Relaxed structures: AlPb on amorphous HfO2

The learned potential PET-MAD made the oxide and the electrode by melting and quenching. DFT then relaxed the atoms toward forces of 0.1 eV/Å.

A periodic stack of oxide and electrode (Al26Hf42O84Pb26), relaxed in r2SCAN:
178
Lattice="10.5 0 0 0 10.5 0 0 0 27.4198" pbc="T T T"
O 8.447 2.978 0.17
Hf 3.575 5.709 0.276
Hf 5.081 0.062 0.39
O 0.829 2.145 0.924
O 6.58 9.14 0.91
Hf 6.559 7.002 1.058
O 10.303 7.692 1.137
O 0.174 4.595 1.589
O 8.71 0.736 1.674
O 3.037 4.272 1.705
O 5.118 5.747 1.662
O 1.5 9.98 1.708
O 2.682 6.851 1.833
O 4.238 9.455 1.894
Hf 9.995 9.567 2.057
O 5.734 1.069 2.163
O 8.247 6.398 2.288
Hf 1.536 3.253 2.485
Hf 10.191 6.242 2.564
Hf 2.678 8.71 2.814
O 6.178 7.599 2.986
Hf 6.332 9.605 3.045
O 8.348 8.897 3.071
Hf 3.829 5.476 3.302
Hf 8.717 1.758 3.447
O 2.555 1.76 3.46
O 0.606 7.927 3.491
Hf 4.571 1.8 3.62
O 4.989 3.789 3.608
O 10.146 0.206 3.835
O 0.011 2.834 3.812
O 2.013 4.751 4.039
O 7.699 3.366 4.107
O 3.77 7.422 4.171
Hf 7.871 7.248 4.279
O 4.78 10.392 4.303
O 7.471 0.478 4.401
O 9.428 5.786 4.463
O 2.032 9.751 4.636
Hf 1.13 1.137 4.984
O 6.532 6.07 5.238
O 6.417 8.668 5.233
Hf 6.115 4.005 5.417
O 5.363 2.064 5.535
Hf 0.746 8.37 5.476
Hf 9.279 3.946 5.56
O 4.217 5.24 5.612
O 9.197 8.393 5.593
O 9.476 1.799 5.698
Hf 4.92 7.29 5.78
Hf 8.733 10.39 5.945
O 2.256 2.481 6.096
Hf 2.105 4.818 6.127
O 1.69 6.792 6.056
Hf 5.537 0.045 6.194
O 7.676 4.032 6.638
O 0.36 10.27 6.566
O 0.306 4.372 6.672
O 4.392 8.905 6.907
O 7.264 0.085 7.158
Al 3.108 1.761 7.572
Al 0.997 0.118 8.315
Al 3.618 9.718 8.355
Pb 2.915 6.282 8.877
Pb 4.77 3.51 9.115
Pb 6.221 6.449 9.376
Pb 9.206 7.869 9.647
Pb 1.384 2.984 9.699
Al 1.632 8.684 9.916
Pb 8.832 4.451 9.952
Pb 5.989 9.539 10.238
Pb 9.403 0.538 10.366
Al 3.626 0.993 10.532
Al 0.788 5.98 10.765
Pb 6.598 2.065 11.11
Al 3.469 4.969 11.426
Pb 3.682 8.028 11.906
Al 1.406 1.002 11.973
Pb 6.311 5.616 12.425
Al 9.991 2.882 12.508
Pb 0.166 8.796 12.508
Al 9.318 5.647 12.678
Al 4.034 1.41 13.166
Al 1.36 4.896 13.156
Al 3.841 4.302 14.036
Pb 6.341 2.832 14.327
Pb 5.92 9.896 14.483
Pb 9.012 0.732 14.599
Pb 8.478 7.758 14.599
Pb 2.619 9.807 14.696
Pb 1.684 2.397 14.86
Pb 4.991 6.835 15.214
Pb 9.322 4.119 15.258
Pb 1.801 6.715 15.328
Al 0.09 9.238 16.095
Al 7.466 6.047 16.621
Al 6.85 0.392 17.169
Al 1.266 5.321 17.8
Al 6.148 8.228 17.783
Pb 3.542 10.005 17.859
Pb 9.36 1.833 17.976
Al 9.632 7.376 18.071
Al 7.094 3.928 18.187
Pb 4.277 5.23 18.165
Pb 2.113 2.475 18.337
Al 5.243 1.985 18.41
Al 0.542 9.877 18.627
Al 8.317 9.578 18.964
Al 9.562 4.805 19.073
Al 7.349 6.441 19.381
Pb 1.662 7.476 19.779
Al 4.546 7.753 19.952
O 5.354 1.598 20.314
O 8.023 10.237 20.689
Hf 3.926 2.97 20.82
O 10.14 4.779 20.901
O 5.404 8.954 21.083
O 7.341 6.652 21.245
Hf 0.958 3.337 21.404
O 2.649 4.511 21.434
O 4.644 6.668 21.43
Hf 6.212 0.232 21.499
Hf 9.881 10.433 21.581
O 10.054 1.93 21.817
O 2.643 1.921 21.896
Hf 9.063 6.006 22.121
O 5.14 3.992 22.194
O 1.299 10.008 22.162
O 9.62 8.403 22.34
Hf 6.101 7.641 22.587
O 7.046 1.563 22.818
Hf 3.766 5.511 22.816
O 8.406 4.164 22.857
Hf 1.128 8.109 22.994
O 4.758 0.427 23.063
Hf 2.798 0.397 23.273
O 6.861 9.445 23.309
Hf 6.622 3.429 23.381
O 0.776 3.498 23.448
O 2.088 6.391 23.418
O 9.438 0.278 23.582
O 10.165 6.181 23.807
O 7.757 7.001 23.773
O 2.875 8.929 23.825
Hf 9.583 2.345 23.949
O 4.808 7.007 24.033
Hf 8.748 8.89 24.309
O 3.215 4.293 24.398
Hf 6.267 0.583 24.697
O 0.298 8.676 24.733
O 5.278 2.459 24.844
Hf 1.213 5.071 24.782
O 6.797 4.694 24.935
O 2.35 1.221 25.031
O 7.788 2.255 25.057
O 9.66 4.05 25.267
Hf 8.527 5.864 25.404
Hf 3.776 8.136 25.526
O 7.846 10.157 25.625
Hf 3.488 2.834 25.795
O 4.943 9.845 25.805
O 10.297 1.684 26.011
O 8.877 7.746 26.035
O 2.372 6.635 26.144
O 1.805 3.857 26.445
O 10.489 5.831 26.493
Hf 6.674 3.559 26.588
O 2.197 9.157 26.61
Hf 0.44 7.869 26.652
Hf 8.589 0.943 27.016
O 6.433 1.367 26.952
O 4.703 4.037 26.955
O 4.869 7.183 27.006
Hf 1.497 0.523 27.092
Hf 10.353 3.649 27.192
O 7.434 5.506 27.169
O 10.131 9.959 27.341
O 3.43 1.288 27.393

A periodic stack of oxide and electrode (Al26Hf42O84Pb26), relaxed in r2SCAN:
178
Lattice="10.5 0 0 0 10.5 0 0 0 27.3429" pbc="T T T"
O 0.297 0.804 0.219
O 6.514 9.004 0.245
O 9.142 8.154 0.303
O 6.77 2.513 0.549
Hf 5.035 3.422 0.471
O 0.629 5.92 0.526
Hf 6.433 0.507 0.569
O 4.441 1.271 0.582
Hf 2.269 7.178 1.007
O 3.527 8.896 0.988
O 4.056 6.42 1.733
O 6.656 6.754 1.689
Hf 5.249 8.232 1.795
O 9.243 3.165 1.902
O 2.074 0.604 2.002
O 7.895 0.825 1.984
Hf 10.454 1.409 2.087
O 3.695 3.27 2.056
Hf 10.493 4.806 2.148
O 5.926 4.288 2.232
O 1.218 8.411 2.184
Hf 9.626 8.209 2.277
O 5.543 10.241 2.334
O 9.067 6.215 2.451
Hf 3.92 1.199 2.692
O 1.101 3.094 2.655
O 1.875 5.839 2.742
Hf 7.391 2.901 2.814
O 10.054 10.133 2.941
Hf 3.996 4.945 3.135
O 7.83 8.556 3.137
Hf 7.136 6.314 3.631
O 5.774 1.811 3.764
O 5.388 7.813 3.796
Hf 7.302 10.395 3.847
Hf 1.444 9.617 3.941
O 7.927 4.396 4.128
O 3.459 10.239 4.097
O 0.081 4.836 4.241
O 0.028 7.835 4.22
O 0.806 1.198 4.341
O 8.39 1.626 4.342
O 3.275 2.241 4.515
O 5.433 5.297 4.546
Hf 1.401 3.141 4.628
Hf 1.41 6.379 4.799
O 2.765 4.797 4.921
O 2.574 8.008 4.872
O 8.242 6.792 5.246
O 5.873 10.178 5.262
Hf 4.442 8.664 5.413
O 8.452 9.832 5.526
Hf 4.671 1.321 5.643
Hf 9.775 0.927 5.703
Hf 9.096 4.849 5.826
O 0.473 9.71 5.819
O 10.259 3.01 5.93
Hf 9.521 8.203 6.037
O 0.068 6.306 6.334
O 4.825 7.097 6.535
Hf 5.21 5.142 6.576
O 4.937 2.982 6.756
O 7.209 4.885 6.783
O 3.84 10.319 6.773
Al 4.833 2.685 8.603
Al 7.488 5.358 8.56
Al 3.923 10.35 8.6
Pb 2.371 5.158 8.719
Pb 9.825 0.829 8.854
Pb 8.617 7.931 9.045
Pb 9.918 4.039 9.091
Pb 6.754 0.514 9.209
Pb 5.497 8.012 9.415
Pb 1.434 8.941 9.472
Al 5.084 5.144 9.66
Pb 2.27 2.002 9.753
Al 7.008 3.307 10.168
Al 8.818 5.909 11.339
Al 2.818 4.794 11.572
Al 1.043 6.943 11.645
Pb 9.893 1.185 11.957
Al 0.237 4.117 12.021
Pb 3.068 9.659 12.156
Pb 9.099 8.615 12.347
Pb 6.595 1.014 12.41
Pb 5.7 4.988 12.515
Pb 3.733 2.276 12.73
Al 8.235 3.6 12.672
Pb 5.894 8.311 12.742
Al 3.278 6.891 13.149
Al 1.087 8.326 14.093
Pb 1.278 1.197 14.576
Pb 0.095 4.84 15.075
Al 9.352 9.756 15.137
Pb 8.094 2.123 15.342
Pb 8.037 6.867 15.283
Al 4.976 7.245 15.421
Al 2.482 6.337 15.685
Al 2.745 9.298 16.121
Pb 6.058 9.965 16.117
Pb 5.099 4.095 16.242
Al 0.296 7.9 16.655
Al 0.895 2.966 17.168
Al 0.169 0.305 17.317
Pb 3.419 1.411 17.685
Al 6.576 1.794 17.843
Al 6.325 6.786 17.851
Al 3.778 7.457 17.9
Pb 8.36 8.943 18.148
Al 7.325 4.394 18.186
Pb 9.995 5.603 18.288
Al 9.119 2.323 18.46
Pb 2.671 4.845 18.502
Pb 1.829 9.166 19.02
Al 5.164 3.886 19.615
O 9.048 2.283 20.297
Al 5.976 6.415 20.458
O 6.678 10.104 20.598
O 5.071 2.448 20.79
O 1.545 2.292 20.867
Hf 8.412 4.6 20.854
Hf 3.242 1.463 21.024
Hf 7.199 1.492 20.973
O 4.984 5.01 21.243
O 4.952 7.607 21.362
O 7.447 6.283 21.519
O 2.166 5.4 21.626
O 0.324 10.475 21.601
O 3.598 10.192 21.741
Hf 10.428 1.912 21.928
O 7.184 3.462 21.901
O 10.066 4.105 21.881
Hf 5.442 9.549 21.963
O 9.857 7.061 22.145
Hf 3.67 6.371 22.412
O 8.551 1.191 22.594
O 6.021 1.02 22.749
Hf 5.288 3.39 22.741
Hf 0.581 5.594 22.742
Hf 0.313 8.887 22.667
O 3.516 2.356 22.992
O 1.946 7.559 22.997
Hf 8.021 7.104 23.416
O 6.377 8.753 23.565
O 4.027 4.758 23.723
O 9.091 8.854 23.663
O 0.747 2.193 23.823
O 9.103 5.447 24.187
O 6.484 5.763 24.19
O 4.148 7.367 24.245
Hf 7.481 1.223 24.33
O 1.414 4.789 24.416
O 6.262 2.952 24.479
O 0.916 9.613 24.455
Hf 2.537 3.06 24.635
O 8.716 2.694 25.093
O 0.354 7.179 25.129
Hf 2.32 8.129 25.053
Hf 7.583 4.386 25.204
O 9.021 0.249 25.532
Hf 4.557 5.694 25.53
O 7.874 7.823 25.466
Hf 5.618 8.886 25.466
Hf 0 1.713 25.7
Hf 9.745 8.863 25.722
O 3.703 9.536 25.731
O 6.32 0.297 25.771
O 2.188 1.447 25.866
Hf 0.096 5.344 25.999
O 3.756 3.843 26.196
O 2.829 6.574 26.367
O 0.469 3.46 26.493
O 5.486 7.196 26.545
O 6.122 4.838 26.668
O 8.675 5.309 26.744
O 1.34 8.84 26.849
Hf 7.465 6.884 27.246
Hf 2.426 10.496 27.315

A periodic stack of oxide and electrode (Al26Hf42O84Pb26), relaxed in r2SCAN:
178
Lattice="10.5 0 0 0 10.5 0 0 0 27.2721" pbc="T T T"
O 5.912 0.685 0.08
Hf 2.301 9.85 0.101
O 0.613 0.438 0.215
Hf 0.656 4.022 0.318
O 7.315 2.784 0.728
Hf 5.553 9.311 0.891
O 6.593 5.261 1.146
O 9.132 5.932 1.109
O 1.324 5.87 1.216
O 9.789 2.922 1.275
O 4.353 2.637 1.398
O 3.91 5.941 1.506
Hf 9.722 0.649 1.63
O 6.933 7.794 1.572
O 3.479 0.018 1.694
O 1.64 8.731 1.725
O 9.42 9.091 1.738
Hf 6.094 1.66 1.893
O 2.005 3.512 1.856
Hf 8.211 4.179 2.021
Hf 0.02 7.4 2.017
O 6.878 10.289 2.186
O 4.595 8.305 2.404
Hf 5.648 6.463 2.565
O 0.92 0.932 2.693
Hf 2.947 1.904 2.905
Hf 2.655 5.177 3.012
O 7.629 2.356 3.17
Hf 2.899 9.018 3.321
Hf 7.864 9.016 3.408
O 1.755 7.035 3.455
O 4.941 1.312 3.562
O 9.452 4.643 3.618
O 6.764 4.896 3.575
O 9.226 0.166 3.762
O 9.387 7.432 3.765
O 3.696 3.563 4.01
O 4.303 6.092 4.112
O 6.767 7.475 4.183
O 2.799 0.327 4.301
Hf 0.619 0.525 4.694
O 1.397 2.486 4.668
O 1.1 9.013 4.695
O 1.534 5.012 4.817
Hf 8.189 5.969 4.83
O 6.919 10.236 4.897
Hf 7.913 1.528 4.967
O 4.291 8.856 5.011
Hf 5.92 4.026 5.332
Hf 4.777 0.409 5.372
Hf 10.284 3.825 5.413
Hf 0.988 7.035 5.401
O 8.091 3.813 5.599
O 9.759 1.781 5.712
O 6.152 2.069 5.821
Hf 4.764 7.054 5.839
Hf 2.786 3.421 5.996
O 9.867 5.895 5.977
O 6.519 5.858 6.075
O 3.598 1.694 6.369
O 4.356 4.595 6.417
O 2.765 6.911 6.392
O 1.066 3.812 7.104
Pb 0.952 9.715 7.759
Pb 8.375 8.929 8.068
Al 2.592 7.263 8.218
Pb 5.001 8.929 8.468
Al 0.999 4.431 8.827
Al 0.046 7.091 9.037
Pb 6.983 6.096 9.119
Pb 5.191 1.719 9.32
Pb 4.041 4.833 9.64
Pb 8.915 3.414 9.668
Pb 2.044 2.16 10.287
Pb 9.819 0.375 10.475
Pb 2.416 9.292 10.48
Al 6.889 9.745 10.498
Al 7.279 1.827 11.412
Pb 1.655 6.154 11.385
Pb 8.896 7.787 11.379
Pb 5.158 7.424 11.643
Al 7.858 4.94 11.844
Al 5.335 3.577 12.106
Pb 4.701 0.305 12.396
Al 2.673 3.286 12.921
Pb 9.365 2.919 13.564
Al 6.234 5.568 13.911
Al 3.515 5.765 13.949
Pb 1.804 8.16 14.132
Pb 9.408 9.692 14.32
Pb 1.534 1.113 14.411
Pb 9.17 6.381 14.47
Al 1.098 4.748 14.58
Pb 6.833 1.201 14.652
Al 4.723 3.323 14.724
Pb 6.305 8.421 14.917
Al 3.838 9.984 15.042
Al 7.329 4.037 15.772
Al 5.141 5.686 16.416
Al 2.521 6.21 16.423
Al 9.679 8.28 17.236
Al 5.266 2.885 17.39
Al 9.186 5.565 17.411
Al 1.911 8.72 17.383
Pb 10.309 0.55 17.499
Pb 1.039 3.833 17.6
Al 4.694 9.349 17.59
Pb 2.984 1.108 17.674
Pb 7.011 0.519 17.89
Al 8.605 2.899 18.002
Pb 6.97 7.638 18.071
Al 6.777 4.741 18.469
Al 0.821 6.676 18.7
Al 3.726 4.577 18.8
Al 3.62 7.316 18.875
O 0.555 6.601 20.53
O 3.763 4.111 20.593
O 3.651 7.881 20.678
O 0.388 10.008 21.015
O 0.914 2.863 21.115
O 6.132 6.14 21.153
O 8.993 4.573 21.302
O 5.999 2.547 21.374
Hf 0.437 4.698 21.522
Hf 4.039 5.991 21.531
Hf 7.114 4.367 21.697
Hf 0.105 8.194 21.681
O 8.632 8.221 21.698
Hf 0.14 1.22 21.912
O 5.894 9.737 21.914
O 3.113 0.803 22.066
O 8.711 1.232 22.137
Hf 4.104 2.764 22.124
Hf 3.807 9.333 22.112
Hf 6.813 7.823 22.181
O 2.284 5.425 22.512
Hf 6.792 1.145 22.723
O 1.868 8.691 22.837
O 4.969 4.579 22.934
O 4.698 7.437 22.987
O 7.519 5.808 23.34
O 0.112 4.442 23.51
O 10.367 7.142 23.544
O 4.953 1.589 23.584
O 7.214 3.183 23.558
O 0.912 1.308 23.758
O 2.948 3.086 24
O 6.836 8.391 24.104
O 4.054 9.645 24.142
Hf 3.007 0.949 24.287
Hf 1.936 4.794 24.455
O 7.249 0.505 24.634
Hf 6.191 4.628 24.609
Hf 9.287 5.679 24.591
Hf 1.112 8.298 24.705
O 9.941 9.681 24.711
O 2.72 6.805 24.989
Hf 4.975 8.021 24.964
Hf 8.129 9.333 25.436
O 1.82 10.093 25.35
Hf 0.002 1.109 25.613
O 9.159 2.517 25.589
O 5.559 6.229 25.772
O 8.821 7.362 25.808
O 5.539 3.177 25.893
O 7.853 4.924 25.86
O 0.382 5.267 25.876
Hf 7.337 1.939 26.145
O 3.471 1.048 26.3
O 1.384 2.671 26.315
O 2.899 4.705 26.443
O 6.499 8.532 26.535
O 1.272 8.009 26.74
Hf 3.779 2.896 26.814
O 8.642 0.342 26.871
O 3.937 8.448 26.91
Hf 2.76 6.622 27.144
Hf 7.406 6.562 27.107

A periodic stack of oxide and electrode (Al26Hf42O84Pb26), relaxed in r2SCAN:
178
Lattice="10.5 0 0 0 10.5 0 0 0 27.3257" pbc="T T T"
Hf 5.59 4.406 0.092
O 9.025 8.38 0.071
O 4.785 0.439 0.152
Hf 3.24 1.982 0.412
Hf 3.488 7.096 0.39
Hf 7.372 7.139 0.52
O 1.292 1.398 0.719
O 9.102 2.914 1.046
O 7.213 10.264 0.992
O 9.251 6.133 1.106
O 5.456 7.761 1.146
O 1.684 6.436 1.304
O 3.179 8.881 1.398
Hf 7.237 1.846 1.546
O 6.864 5.298 1.548
O 4.221 5.466 1.517
O 5.345 2.883 1.602
O 0.627 9.476 1.614
Hf 5.128 9.768 1.733
Hf 9.117 9.46 1.939
O 2.798 3.316 2.108
O 3.462 0.817 2.289
Hf 8.911 4.554 2.258
O 7.754 7.991 2.433
Hf 2.241 5.196 2.762
O 8.735 0.618 2.922
Hf 2.075 10.003 2.93
O 5.945 0.896 3.02
O 0.273 4.183 3.049
O 7.698 3.079 3.055
Hf 5.677 5.556 3.215
Hf 4.224 2.467 3.41
O 4.633 9.308 3.673
O 3.751 6.121 3.842
O 1.067 0.97 3.918
O 7.896 5.457 3.883
O 9.759 8.716 3.857
O 5.536 3.888 4.295
Hf 7.948 7.543 4.398
Hf 0.726 2.838 4.478
O 1.332 6.25 4.493
O 5.968 7.085 4.506
O 2.614 3.755 4.608
O 2.205 8.78 4.569
Hf 8.992 0.291 4.932
Hf 5.664 0.114 4.995
O 4.183 1.388 5.047
Hf 4.079 7.841 4.975
O 7.456 9.422 5
O 9.387 2.345 5.061
Hf 7.466 3.283 5.06
Hf 0.449 8.128 5.497
O 7.154 1.385 5.596
O 9.215 6.981 5.874
Hf 2.257 5.284 5.979
O 0.53 4.121 6.207
O 10.259 9.843 6.153
O 4.94 9.165 6.285
O 8.013 4.417 6.541
O 3.769 6.568 6.549
Hf 9.627 5.345 7.02
O 0.981 6.74 7.029
Al 5.249 9.072 8.063
Al 4.18 6.604 8.365
Pb 1.582 1.109 8.884
Al 1.335 6.676 8.867
Pb 2.886 4.137 8.972
Pb 6.13 2.963 9.19
Al 6.751 7.18 9.341
Al 2.877 8.858 9.325
Al 4.44 0.649 9.476
Pb 7.424 10.151 9.668
Pb 9.194 2.552 9.782
Pb 9.24 5.839 9.937
Pb 10.375 9.117 9.979
Al 5.422 5.307 10.574
Pb 2.848 6.335 11.473
Pb 5.189 8.754 11.517
Al 2.505 10.403 11.533
Pb 1.514 3.102 11.602
Pb 4.518 2.076 12.049
Al 9.555 4.546 12.609
Pb 7.532 2.467 12.762
Pb 10.404 7.84 12.963
Al 4.932 4.816 13.258
Pb 10.48 1.106 13.406
Pb 7.43 6.352 13.738
Pb 7.746 9.748 13.662
Al 2.405 9.532 14.043
Al 3.003 3.112 14.434
Pb 1.218 5.414 14.493
Pb 4.145 7.244 14.571
Pb 4.832 0.562 14.998
Al 0.115 9.38 15.402
Al 5.472 3.65 15.562
Pb 9.052 3.647 15.613
Al 1.127 1.503 15.956
Al 6.394 8.586 15.988
Al 6.898 5.835 16.719
Al 9.223 7.346 16.668
Al 2.525 9.517 16.857
Al 8.484 10.111 16.922
Al 3.439 2.631 17.139
Al 6.963 2.005 17.193
Pb 1.302 6.342 17.641
Al 0.992 3.509 17.85
Pb 4.353 7.142 17.87
Pb 4.941 0.148 18.296
Al 9.563 1.657 18.25
Al 1.797 0.991 18.54
Al 0.292 9.157 18.468
Pb 5.382 4.069 18.636
Pb 8.883 4.951 18.713
Pb 7.297 8.143 18.839
O 9.108 1.395 19.954
O 0.239 8.898 20.341
Hf 0.126 0.392 20.963
Hf 7.497 1.702 21.246
O 5.536 1.835 21.175
O 1.638 5.883 21.231
O 7.708 3.632 21.288
O 5.69 5.693 21.498
Hf 0.097 7.159 21.546
O 3.794 8.102 21.467
O 6.365 9.775 21.603
O 3.218 4.058 21.711
Hf 3.808 6.135 21.699
O 8.549 7.431 21.718
O 3.09 0.806 21.979
O 8.863 10.492 21.965
Hf 7.58 5.444 22.139
O 0.057 2.351 22.247
Hf 1.194 4.052 22.249
Hf 4.458 9.755 22.27
O 9.844 5.268 22.426
Hf 4.291 2.535 22.503
Hf 7.578 8.852 22.848
O 0.703 0.016 22.896
O 0.866 7.717 23.193
O 7.64 1.712 23.277
O 6.961 6.945 23.568
Hf 9.582 1.048 23.72
O 2.535 2.779 23.802
O 3.717 6.348 23.754
O 5.627 8.987 23.931
O 3.063 9.359 23.943
Hf 2.242 0.763 23.983
O 4.489 0.924 23.969
O 5.26 3.53 23.976
O 7.747 4.487 23.968
O 1.172 4.763 24.101
O 8.686 9.761 24.419
Hf 9.641 4.892 24.593
Hf 2.234 7.634 24.585
Hf 6.899 2.756 24.839
Hf 5.632 6.999 25.046
O 9.209 2.686 25.113
O 0.524 0.961 25.266
Hf 2.951 4.324 25.301
O 9.643 6.698 25.263
Hf 4.765 10.165 25.52
O 6.617 0.722 25.584
O 4.017 8.158 25.973
O 2.801 0.411 26.069
O 2.07 6.126 26.101
O 4.433 5.621 26.189
O 1.165 8.394 26.219
O 6.625 8.428 26.237
Hf 7.966 9.926 26.283
O 4.285 3.135 26.444
O 6.823 5.865 26.368
O 1.87 3.245 26.568
O 10.253 4.617 26.556
Hf 10.403 2.599 26.847
O 6.968 3.005 26.907
Hf 0.126 6.63 26.985
Hf 0.967 10.238 26.96
O 9.512 0.436 27.206

A periodic stack of oxide and electrode (Al26Hf42O84Pb26), relaxed in r2SCAN:
178
Lattice="10.5 0 0 0 10.5 0 0 0 27.5496" pbc="T T T"
Hf 6.285 3.942 0.057
Hf 2.533 4.736 0.129
Hf 1.291 1.435 0.198
O 8.056 5.275 0.592
Hf 0.089 8.622 0.654
Hf 8.01 1.149 0.796
O 9.905 1.97 0.836
O 6.071 2.065 1.016
O 0.284 4.862 1.056
O 1.516 10.094 1.131
O 1.69 7.664 1.525
O 9.273 9.934 1.457
O 7.085 7.366 1.827
O 4.236 9.453 1.879
O 6.911 10.19 1.949
O 1.626 2.391 2.032
O 5.879 4.67 1.97
O 2.691 5.346 1.97
O 9.793 7.421 2.122
O 8.041 3.095 2.246
Hf 10.091 3.176 2.559
Hf 7.66 5.482 2.652
Hf 0.977 6.049 2.687
Hf 8.305 8.696 2.849
Hf 2.468 9.096 2.787
Hf 5.853 2.878 2.931
O 4.291 1.37 3.034
O 9.56 5.029 3.399
Hf 5.518 10.266 3.376
Hf 2.584 2.285 3.742
O 1.717 0.178 3.81
O 9.666 1.849 3.96
O 1.312 4.04 3.983
O 4.253 3.567 4.127
O 1.576 7.641 4.052
O 6.63 1.456 4.163
O 8.009 6.869 4.2
O 7.043 4.263 4.424
O 4.132 9.069 4.415
O 6.999 9.277 4.409
O 9.67 9.215 4.555
Hf 0.14 0.536 5.086
O 1.535 2.019 5.54
Hf 7.767 2.483 5.513
Hf 8.844 5.664 5.541
O 5.143 6.287 5.704
Hf 4.872 4.339 5.836
O 0.355 5.889 5.776
O 9.378 3.716 5.912
Hf 0.865 7.872 5.907
O 8.662 0.704 6.136
Hf 1.118 3.965 6.08
Hf 4.497 8.042 6.096
Hf 8.098 9.288 6.092
O 3.022 4.264 6.496
O 6.165 2.985 6.56
O 9.156 7.555 6.663
O 2.638 7.798 6.665
O 0.635 9.784 6.688
O 6.192 8.933 6.877
Al 8.82 7.295 8.535
Al 0.773 10.14 8.473
Al 6.497 8.822 8.688
Pb 0.003 2.389 8.767
Pb 7.907 4.41 8.805
Pb 3.215 1.376 8.873
Pb 6.624 1.3 9.21
Pb 1.556 5.257 9.401
Al 8.819 9.85 9.698
Pb 4.172 7.589 9.901
Al 0.475 7.969 10.033
Pb 4.745 4.313 10.369
Al 6.958 6.606 10.424
Al 2.434 9.755 10.664
Al 6.5 9.172 11.418
Pb 8.764 2.002 11.454
Pb 1.647 2.619 11.479
Pb 9.548 5.219 11.558
Pb 4.726 0.96 11.756
Al 8.91 8.075 11.878
Al 0.082 10.142 11.96
Pb 3.18 6.168 12.825
Al 2.451 9.711 13.393
Pb 6.768 5.649 13.539
Al 4.594 3.622 13.731
Pb 0.468 7.499 14.127
Pb 4.908 8.459 14.258
Pb 9.102 0.828 14.472
Al 3.061 1.51 14.609
Pb 9.68 3.948 14.636
Al 2.065 4.197 14.633
Pb 6.011 1.061 14.936
Pb 8.037 8.258 15.074
Al 1.047 10.396 15.595
Al 6.328 3.962 15.893
Al 4.073 5.716 15.904
Al 1.534 2.364 16.642
Al 8.447 5.577 16.696
Al 1.662 4.996 17.212
Pb 1.644 8.183 17.407
Pb 5.034 7.979 17.506
Pb 3.949 0.481 17.65
Al 4.168 3.536 17.615
Pb 8.795 10.225 17.759
Pb 6.647 1.923 18.077
Pb 9.73 3.231 18.178
Al 7.897 7.662 18.199
Al 0.959 0.427 18.426
Al 6.408 5.201 18.527
Al 10.268 6.453 18.612
Pb 3.548 5.777 19.282
Al 2.109 2.749 19.418
O 6.985 5.16 20.224
O 0.249 6.316 20.35
O 2.761 1.914 20.946
Hf 7.096 7.091 21.154
O 9.319 3.896 21.313
O 5.157 7.253 21.322
Hf 1.961 0.038 21.357
O 7.558 1.533 21.549
Hf 0.603 4.547 21.473
O 2.233 8.494 21.517
Hf 7.391 3.632 21.638
O 10.48 9.924 21.554
O 5.328 2.934 21.719
O 4.077 10.238 21.687
Hf 0.313 7.779 21.816
O 8.818 7.989 21.801
O 6.718 9.495 21.813
Hf 5.743 0.877 22.267
O 2.799 4.966 22.362
Hf 3.42 3.085 22.512
Hf 4.119 8.385 22.451
Hf 8.555 10.071 22.482
O 1.147 2.949 22.675
O 7.215 5.766 22.659
O 0.567 5.994 22.949
O 1.833 0.284 23.414
O 9.414 1.075 23.729
O 4.375 1.67 23.711
O 7.524 3.51 23.65
O 0.376 8.362 23.804
O 6.929 0.599 23.913
O 2.884 7.6 24.077
Hf 0.617 1.852 24.245
O 4.713 5.794 24.226
O 5.055 8.935 24.176
Hf 2.248 5.566 24.282
O 8.471 8.993 24.281
Hf 6.651 5.281 24.503
O 2.855 3.526 24.614
Hf 1.756 9.315 24.937
Hf 7.981 2.1 25.039
O 9.819 3.035 25.236
O 6.714 7.354 25.184
Hf 9.66 7.385 25.153
Hf 6.754 9.527 25.259
O 6.021 3.313 25.552
O 8.436 5.629 25.627
O 0.463 5.671 25.597
Hf 4.536 7.315 25.584
Hf 4.268 2.306 25.673
O 0.98 0.557 25.868
O 5.368 0.562 26.057
O 2.998 6.07 26.266
O 0.646 8.315 26.265
O 3.271 8.965 26.3
O 7.929 0.438 26.464
O 5.744 5.752 26.744
Hf 9.793 4.386 26.765
O 1.292 3.307 26.888
O 8.874 8.001 26.942
O 8.044 3.005 26.958
O 5.776 8.61 27.018
O 3.244 1.254 27.183
O 4.17 3.667 27.352
Hf 7.205 7.01 27.361
Hf 4.35 10.089 27.483
